Relaxed crystal structures

Te2S3 (I4/mmm), relaxed in r2SCAN+rVV10:
{"group": "I4/mmm", "cell": {"a": 4.04, "c": 15.544}, "sites": [["Te", "4e", 0, 0, 0.1571], ["S", "2a", 0, 0, 0], ["S", "4e", 0, 0, 0.3333]]}

Te2S3 (P3221), relaxed in r2SCAN+rVV10:
{"group": "P3_221", "cell": {"a": 4.373, "c": 25.013}, "sites": [["S", "3a", 0.1603, 0, "2/3"], ["Te", "6c", -0.0284, 0.2726, 0.7356], ["S", "6c", -0.2044, -0.1775, 0.8054]]}

Te2S3 (C2), relaxed in r2SCAN+rVV10:
{"group": "C2", "cell": {"a": 7.698, "b": 4.443, "c": 125.587, "beta": 90.08}, "sites": [["S", "2a", 0, 0.188, 0], ["S", "4c", -0.0949, -0.0974, 0.0117], ["S", "4c", 0.0956, -0.0974, 0.0233], ["S", "4c", 0.0007, 0.188, 0.035], ["S", "4c", -0.0942, -0.0974, 0.0467], ["S", "4c", 0.0963, -0.0974, 0.0583], ["S", "4c", 0.0014, 0.188, 0.07], ["S", "4c", -0.0935, -0.0974, 0.0817], ["S", "4c", 0.097, -0.0974, 0.0933], ["S", "4c", 0.0021, 0.188, 0.105], ["S", "4c", -0.0928, -0.0974, 0.1167], ["S", "4c", 0.0978, -0.0975, 0.1283], ["S", "4c", 0.0029, 0.188, 0.14], ["S", "4c", -0.092, -0.0975, 0.1517], ["S", "4c", 0.0986, -0.0975, 0.1633], ["S", "4c", 0.0037, 0.1879, 0.175], ["S", "4c", -0.0911, -0.0976, 0.1867], ["S", "4c", 0.0995, -0.0978, 0.1983], ["S", "4c", 0.0047, 0.1877, 0.21], ["S", "4c", -0.0902, -0.0975, 0.2217], ["S", "4c", 0.1009, -0.0981, 0.2333], ["S", "4c", 0.0092, 0.1877, 0.245], ["S", "4c", -0.0956, -0.0928, 0.2565], ["Te", "4c", 0.1333, -0.1345, 0.2704], ["Te", "4c", -0.0028, 0.255, 0.2861], ["Te", "4c", -0.1356, -0.144, 0.302], ["Te", "4c", 0.129, -0.144, 0.3178], ["Te", "4c", -0.0041, 0.2541, 0.3337], ["Te", "4c", -0.1365, -0.1446, 0.3495], ["Te", "4c", 0.1295, -0.1446, 0.3653], ["Te", "4c", -0.0031, 0.2541, 0.3812], ["Te", "4c", -0.1355, -0.1447, 0.397], ["Te", "4c", 0.1306, -0.1447, 0.4129], ["Te", "4c", -0.0019, 0.2541, 0.4287], ["Te", "4c", -0.1343, -0.1448, 0.4446], ["Te", "4c", 0.1318, -0.1448, 0.4604], ["Te", "4c", -0.0006, 0.254, 0.4762], ["Te", "4c", -0.1331, -0.1449, 0.4921]]}

Te2S3 (P1), relaxed in r2SCAN+rVV10:
{"group": "P1", "cell": {"a": 8.686, "b": 7.509, "c": 39.706, "alpha": 87.12, "beta": 92.68, "gamma": 126.53}, "sites": [["Te", "1a", 0.12, 0.975, 0], ["Te", "1a", 0.644, 0.0126, 0.0012], ["Te", "1a", 0.1107, 0.3253, 0.0262], ["Te", "1a", 0.6193, 0.3508, 0.0249], ["S", "1a", 0.7835, 0.6751, 0.9841], ["Te", "1a", 0.2807, 0.6655, 0.9761], ["Te", "1a", 0.416, 1.003, 0.0964], ["Te", "1a", 0.9139, 0.9967, 0.0978], ["Te", "1a", 0.3856, 0.3277, 0.1229], ["Te", "1a", 0.887, 0.3269, 0.1233], ["Te", "1a", 0.0397, 0.6645, 0.0715], ["Te", "1a", 0.5375, 0.6681, 0.0717], ["Te", "1a", 0.1876, 0.9862, 0.1955], ["Te", "1a", 0.6872, 0.9863, 0.1956], ["Te", "1a", 0.1594, 0.3152, 0.221], ["Te", "1a", 0.6585, 0.3141, 0.2211], ["Te", "1a", 0.8119, 0.6536, 0.1696], ["Te", "1a", 0.3121, 0.6545, 0.1696], ["Te", "1a", 0.459, 0.9707, 0.2943], ["Te", "1a", 0.9618, 0.9764, 0.2935], ["Te", "1a", 0.4343, 0.3043, 0.3188], ["Te", "1a", 0.9295, 0.3021, 0.3192], ["Te", "1a", 0.084, 0.641, 0.2677], ["Te", "1a", 0.587, 0.6432, 0.2672], ["Te", "1a", 0.2415, 0.9988, 0.3908], ["Te", "1a", 0.7301, 0.9661, 0.3907], ["S", "1a", 0.2192, 0.297, 0.4052], ["Te", "1a", 0.7196, 0.3051, 0.4152], ["Te", "1a", 0.8639, 0.6436, 0.3647], ["Te", "1a", 0.3555, 0.6214, 0.3644], ["S", "1a", 0.6414, 0.1353, 0.5268], ["S", "1a", 0.7594, 0.7896, 0.5163], ["S", "1a", 0.1882, 0.7469, 0.4998], ["S", "1a", 0.824, 0.0948, 0.5029], ["S", "1a", 0.4263, 0.0683, 0.4934], ["S", "1a", 0.3113, 0.4112, 0.4915], ["S", "1a", 0.5927, 0.582, 0.4779], ["S", "1a", 0.2044, 0.5618, 0.4658], ["S", "1a", 0.176, 0.0129, 0.5706], ["S", "1a", 0.0722, 0.3736, 0.5754], ["S", "1a", 0.6263, 0.4039, 0.5979], ["S", "1a", 0.9925, 0.0641, 0.5911], ["S", "1a", 0.3868, 0.0851, 0.6055], ["S", "1a", 0.5135, 0.7504, 0.6042], ["S", "1a", 0.227, 0.5802, 0.6143], ["S", "1a", 0.6154, 0.5976, 0.6309], ["S", "1a", 0.2301, 0.775, 0.7232], ["S", "1a", 0.3376, 0.4165, 0.7184], ["S", "1a", 0.7825, 0.3856, 0.695], ["S", "1a", 0.4156, 0.7258, 0.703], ["S", "1a", 0.0225, 0.7042, 0.6876], ["S", "1a", 0.8971, 0.0392, 0.6889], ["S", "1a", 0.1842, 0.2113, 0.6792], ["S", "1a", 0.7946, 0.1915, 0.6622], ["S", "1a", 0.782, 0.6581, 0.7687], ["S", "1a", 0.6752, 0.0173, 0.7738], ["S", "1a", 0.2296, 0.0468, 0.797], ["S", "1a", 0.5964, 0.7071, 0.789], ["S", "1a", 0.9894, 0.7281, 0.8043], ["S", "1a", 0.1153, 0.3938, 0.8037], ["S", "1a", 0.8275, 0.2206, 0.8133], ["S", "1a", 0.218, 0.2403, 0.83], ["S", "1a", 0.8519, 0.4272, 0.9219], ["S", "1a", 0.9442, 0.0559, 0.9149], ["S", "1a", 0.3896, 0.0258, 0.899], ["S", "1a", 0.018, 0.3617, 0.8982], ["S", "1a", 0.624, 0.3472, 0.8906], ["S", "1a", 0.4965, 0.6763, 0.8885], ["S", "1a", 0.7806, 0.8442, 0.8769], ["S", "1a", 0.3953, 0.837, 0.8641]]}

Te2S3 (P21), relaxed in r2SCAN+rVV10:
{"group": "P2_1", "cell": {"a": 7.889, "b": 4.361, "c": 69.684, "beta": 87.9}, "sites": [["Te", "2a", 0.2498, 0.2792, 0], ["Te", "2a", 0.1063, -0.1253, 0.0286], ["Te", "2a", 0.3547, -0.1258, 0.0571], ["Te", "2a", 0.2113, 0.2784, 0.0856], ["Te", "2a", 0.0665, -0.1267, 0.1139], ["Te", "2a", 0.3213, -0.1441, 0.1419], ["Te", "2a", 0.1795, 0.266, 0.17], ["Te", "2a", 0.0625, -0.1653, 0.1979], ["Te", "2a", 0.3928, -0.1256, -0.0284], ["Te", "2a", 0.1437, -0.1261, -0.0569], ["Te", "2a", 0.2875, 0.2797, -0.0854], ["Te", "2a", 0.4249, -0.13, -0.114], ["Te", "2a", 0.1806, -0.1158, -0.1425], ["Te", "2a", 0.3221, 0.3088, -0.1714], ["Te", "2a", 0.422, -0.1033, -0.2014], ["Te", "2a", 0.3396, -0.2444, 0.2209], ["S", "2a", 0.1119, 0.2069, 0.2961], ["S", "2a", -0.3048, 0.2802, 0.3045], ["S", "2a", -0.3893, 0.2244, 0.2581], ["S", "2a", 0.0292, 0.1932, 0.2493], ["S", "2a", -0.0941, 0.0305, 0.3113], ["S", "2a", -0.4402, 0.041, 0.2848], ["S", "2a", -0.1981, -0.0225, 0.2446], ["S", "2a", 0.1461, -0.036, 0.271], ["S", "2a", 0.6159, 0.8257, 0.3725], ["S", "2a", 0.2528, 0.8173, 0.3986], ["S", "2a", 0.0419, 0.8325, 0.3577], ["S", "2a", 0.4048, 0.8224, 0.3316], ["S", "2a", 0.4755, 0.5849, 0.3928], ["S", "2a", 0.0636, 0.6123, 0.3835], ["S", "2a", 0.1809, 0.5928, 0.3372], ["S", "2a", 0.5929, 0.6112, 0.3465], ["S", "2a", 0.0594, 0.2491, 0.4706], ["S", "2a", -0.3587, 0.2378, 0.4819], ["S", "2a", -0.4507, 0.2294, 0.4354], ["S", "2a", -0.0352, 0.2676, 0.4246], ["S", "2a", -0.1305, 0.0228, 0.4858], ["S", "2a", -0.4837, 0.0028, 0.4612], ["S", "2a", -0.254, 0.0294, 0.4197], ["S", "2a", 0.0995, 0.0345, 0.4446]]}

Te3S5 (P-1), relaxed in r2SCAN+rVV10:
{"group": "P-1", "cell": {"a": 8.481, "b": 7.294, "c": 9.189, "alpha": 89.48, "beta": 96.13, "gamma": 121.76}, "sites": [["Te", "2i", 0.1753, 0.3561, 0.4521], ["Te", "2i", 0.0044, -0.2403, 0.0528], ["Te", "2i", -0.4412, -0.1904, 0.1204], ["S", "2i", 0.2137, -0.0677, 0.271], ["S", "2i", -0.3286, 0.0223, 0.348], ["S", "2i", 0.3107, 0.2613, 0.2727], ["S", "2i", -0.0983, 0.3221, 0.3147], ["S", "2i", -0.2918, -0.4011, 0.1483]]}

Te2S3 (Cm), relaxed in r2SCAN+rVV10:
{"group": "Cm", "cell": {"a": 6.718, "b": 19.709, "c": 5.935, "beta": 91.42}, "sites": [["Te", "2a", 0, 0, 0], ["Te", "2a", 0.3652, 0, 0.6625], ["Te", "4b", 0.0413, 0.3984, 0.9612], ["Te", "4b", 0.0674, 0.2001, 0.0001], ["S", "2a", 0.7175, 0, 0.2448], ["S", "4b", 0.1875, 0.106, 0.2422], ["S", "4b", 0.2414, 0.2886, 0.2385], ["S", "4b", 0.3519, 0.4045, 0.7357], ["S", "4b", 0.3935, 0.191, 0.722]]}

Te2S3 (C2), relaxed in r2SCAN+rVV10:
{"group": "C2", "cell": {"a": 8.245, "b": 20.67, "c": 5.009, "beta": 89.85}, "sites": [["S", "2a", 0, 0.045, 0], ["Te", "4c", -0.13, -0.0253, 0.3258], ["Te", "2a", 0, 0.2491, 0], ["S", "4c", -0.0907, 0.1764, 0.3572], ["Te", "2a", 0, 0.4634, 0], ["S", "4c", -0.089, 0.3851, 0.3551], ["Te", "2a", 0, 0.6609, 0], ["S", "4c", -0.0904, 0.5833, 0.3559], ["Te", "2a", 0, 0.8509, 0], ["S", "4c", -0.0958, 0.774, 0.3664]]}

Te2S3 (P1), relaxed in r2SCAN+rVV10:
{"group": "P1", "cell": {"a": 7.882, "b": 4.372, "c": 60.526, "alpha": 89.22, "beta": 90.35, "gamma": 88.81}, "sites": [["Te", "1a", 0.25, 0.279, 0], ["Te", "1a", 0.7499, 0.7764, -0.0001], ["Te", "1a", 0.1178, -0.1246, 0.0329], ["Te", "1a", 0.6183, 0.3712, 0.0326], ["Te", "1a", 0.3769, -0.132, 0.0657], ["Te", "1a", 0.8791, 0.3668, 0.0653], ["Te", "1a", 0.243, 0.2697, 0.0985], ["Te", "1a", 0.7443, 0.7714, 0.0981], ["Te", "1a", 0.1096, -0.1359, 0.131], ["Te", "1a", 0.6196, 0.3607, 0.131], ["Te", "1a", 0.3758, -0.1675, 0.1629], ["Te", "1a", 0.8706, 0.3809, 0.1642], ["Te", "1a", 0.2402, 0.2356, 0.1953], ["Te", "1a", 0.7394, 0.8057, 0.1978], ["Te", "1a", 0.1446, -0.2023, 0.2273], ["Te", "1a", 0.6305, 0.4238, 0.2325], ["Te", "1a", 0.3851, -0.1227, -0.0327], ["Te", "1a", 0.8841, 0.3745, -0.0327], ["Te", "1a", 0.125, -0.1288, -0.0655], ["Te", "1a", 0.6243, 0.3887, -0.0656], ["Te", "1a", 0.26, 0.2644, -0.0985], ["Te", "1a", 0.7592, 0.7982, -0.0982], ["Te", "1a", 0.3958, -0.142, -0.1307], ["Te", "1a", 0.8957, 0.4015, -0.1306], ["Te", "1a", 0.1401, -0.1298, -0.1652], ["Te", "1a", 0.6286, 0.3616, -0.1624], ["Te", "1a", 0.3176, 0.2269, -0.1957], ["Te", "1a", 0.7557, -0.3065, -0.199], ["S", "1a", 0.4086, -0.2583, 0.2485], ["S", "1a", 0.4868, -0.1498, -0.2161], ["S", "1a", 0.2229, 0.2143, 0.3355], ["S", "1a", -0.294, 0.2511, 0.2916], ["S", "1a", -0.1921, 0.2893, 0.3451], ["S", "1a", 0.123, 0.2202, 0.2818], ["S", "1a", 0.0233, 0.0345, 0.3528], ["S", "1a", -0.1039, 0.0066, 0.2764], ["S", "1a", -0.3338, 0.0599, 0.3224], ["S", "1a", 0.251, -0.0175, 0.3064], ["S", "1a", 0.2134, 0.6113, 0.4364], ["S", "1a", 0.7265, 0.6144, 0.3929], ["S", "1a", 0.6303, 0.5835, 0.4463], ["S", "1a", 0.3102, 0.595, 0.3829], ["S", "1a", 0.4075, 0.8133, 0.4534], ["S", "1a", 0.5285, 0.825, 0.3759], ["S", "1a", 0.7578, 0.8274, 0.4227], ["S", "1a", 0.1778, 0.8333, 0.4065], ["S", "1a", 0.2297, 0.205, 0.5376], ["S", "1a", -0.2876, 0.228, 0.494], ["S", "1a", -0.1866, 0.2374, 0.5474], ["S", "1a", 0.1283, 0.2435, 0.4842], ["S", "1a", 0.0355, 0.001, 0.5546], ["S", "1a", -0.0918, 0.0207, 0.477], ["S", "1a", -0.3176, 0.0048, 0.5237], ["S", "1a", 0.261, -0.0071, 0.5078], ["S", "1a", 0.2196, 0.5827, 0.6386], ["S", "1a", 0.7335, 0.5579, 0.5955], ["S", "1a", 0.636, 0.5297, 0.649], ["S", "1a", 0.3172, 0.5645, 0.5853], ["S", "1a", 0.4168, 0.7725, 0.6558], ["S", "1a", 0.5398, 0.7819, 0.5785], ["S", "1a", 0.7693, 0.7653, 0.6254], ["S", "1a", 0.1889, 0.8094, 0.6089], ["S", "1a", 0.2363, 0.1683, 0.7392], ["S", "1a", -0.2808, 0.1414, 0.6965], ["S", "1a", -0.178, 0.1232, 0.7502], ["S", "1a", 0.1317, 0.2196, 0.686], ["S", "1a", 0.0558, -0.0832, 0.7552], ["S", "1a", -0.0793, -0.0299, 0.6787], ["S", "1a", -0.3001, -0.1065, 0.7255], ["S", "1a", 0.2793, -0.0181, 0.7088]]}

Te2S3 (P1), relaxed in r2SCAN+rVV10:
{"group": "P1", "cell": {"a": 7.878, "b": 4.364, "c": 69.377, "alpha": 90.06, "beta": 87.58, "gamma": 90.11}, "sites": [["Te", "1a", 0.2498, 0.2792, 0], ["Te", "1a", 0.1048, -0.1249, 0.0287], ["Te", "1a", 0.3522, -0.1249, 0.0573], ["Te", "1a", 0.2077, 0.2794, 0.086], ["Te", "1a", 0.0615, -0.1255, 0.1144], ["Te", "1a", 0.3154, -0.1426, 0.1426], ["Te", "1a", 0.1726, 0.2674, 0.1708], ["Te", "1a", 0.0543, -0.1638, 0.1989], ["Te", "1a", 0.394, -0.1256, -0.0286], ["Te", "1a", 0.1458, -0.1263, -0.0572], ["Te", "1a", 0.2913, 0.2791, -0.0858], ["Te", "1a", 0.43, -0.1298, -0.1146], ["Te", "1a", 0.1832, -0.1219, -0.1428], ["Te", "1a", 0.3263, 0.3036, -0.1717], ["Te", "1a", 0.4254, -0.1169, -0.2012], ["Te", "1a", 0.3305, -0.2426, 0.2219], ["Te", "1a", -0.2499, 0.7797, -0.0001], ["Te", "1a", -0.1053, 0.3754, -0.0288], ["Te", "1a", -0.353, 0.3738, -0.0573], ["Te", "1a", -0.2083, 0.7779, -0.0861], ["Te", "1a", -0.0631, 0.3712, -0.1145], ["Te", "1a", -0.3149, 0.3554, -0.1429], ["Te", "1a", -0.171, 0.7612, -0.1714], ["Te", "1a", -0.06, 0.3339, -0.2001], ["Te", "1a", -0.3944, 0.375, 0.0285], ["Te", "1a", -0.1462, 0.3748, 0.0571], ["Te", "1a", -0.2911, 0.7805, 0.0857], ["Te", "1a", -0.43, 0.3709, 0.1145], ["Te", "1a", -0.1865, 0.3853, 0.1432], ["Te", "1a", -0.3292, 0.8098, 0.1722], ["Te", "1a", -0.4304, 0.3981, 0.2023], ["Te", "1a", -0.339, 0.2416, -0.2221], ["S", "1a", 0.0992, 0.2077, 0.2976], ["S", "1a", -0.3183, 0.2832, 0.306], ["S", "1a", -0.4001, 0.228, 0.2593], ["S", "1a", 0.0193, 0.1945, 0.2506], ["S", "1a", -0.1084, 0.0331, 0.3129], ["S", "1a", -0.4529, 0.0444, 0.2862], ["S", "1a", -0.2086, -0.0192, 0.2457], ["S", "1a", 0.1338, -0.0358, 0.2723], ["S", "1a", 0.05, 0.6138, 0.3856], ["S", "1a", 0.5793, 0.6292, 0.3477], ["S", "1a", 0.463, 0.604, 0.3943], ["S", "1a", 0.1664, 0.5923, 0.3389], ["S", "1a", 0.2378, 0.8273, 0.4004], ["S", "1a", 0.3879, 0.8293, 0.3328], ["S", "1a", 0.5993, 0.8494, 0.3736], ["S", "1a", 0.0253, 0.8292, 0.3595], ["S", "1a", 0.0314, 0.2474, 0.4741], ["S", "1a", -0.4694, 0.2492, 0.436], ["S", "1a", -0.3883, 0.2743, 0.4826], ["S", "1a", -0.0496, 0.2699, 0.4274], ["S", "1a", -0.1705, 0.0433, 0.4889], ["S", "1a", -0.2688, 0.0413, 0.4212], ["S", "1a", -0.512, 0.0325, 0.462], ["S", "1a", 0.0724, 0.0278, 0.4481], ["S", "1a", -0.0165, 0.6267, 0.5623], ["S", "1a", 0.5126, 0.6321, 0.5242], ["S", "1a", 0.397, 0.6091, 0.5709], ["S", "1a", 0.0992, 0.6021, 0.5157], ["S", "1a", 0.1732, 0.8361, 0.5771], ["S", "1a", 0.3216, 0.8346, 0.5094], ["S", "1a", 0.5342, 0.8522, 0.5502], ["S", "1a", -0.0399, 0.8429, 0.5363], ["S", "1a", -0.0324, 0.2499, 0.6506], ["S", "1a", -0.5336, 0.2659, 0.6127], ["S", "1a", -0.4515, 0.2899, 0.6594], ["S", "1a", -0.114, 0.2733, 0.604], ["S", "1a", -0.2355, 0.0521, 0.6656], ["S", "1a", -0.3354, 0.051, 0.5979], ["S", "1a", -0.5782, 0.0522, 0.6388], ["S", "1a", 0.0058, 0.028, 0.6247], ["S", "1a", -0.0698, 0.6211, 0.7389], ["S", "1a", 0.4512, 0.683, 0.7006], ["S", "1a", 0.3419, 0.6876, 0.7477], ["S", "1a", 0.0399, 0.5931, 0.6921], ["S", "1a", 0.1048, 0.8752, 0.7532], ["S", "1a", 0.2529, 0.85, 0.6853], ["S", "1a", 0.4638, 0.9283, 0.7258], ["S", "1a", -0.1095, 0.8186, 0.7126]]}

Te2S3 (P3221), relaxed in r2SCAN:
{"group": "P3_221", "cell": {"a": 4.598, "c": 24.868}, "sites": [["S", "3a", 0.1815, 0, "2/3"], ["S", "6c", 0.0109, 0.1986, 0.7245], ["Te", "6c", -0.2499, -0.2453, 0.7943]]}
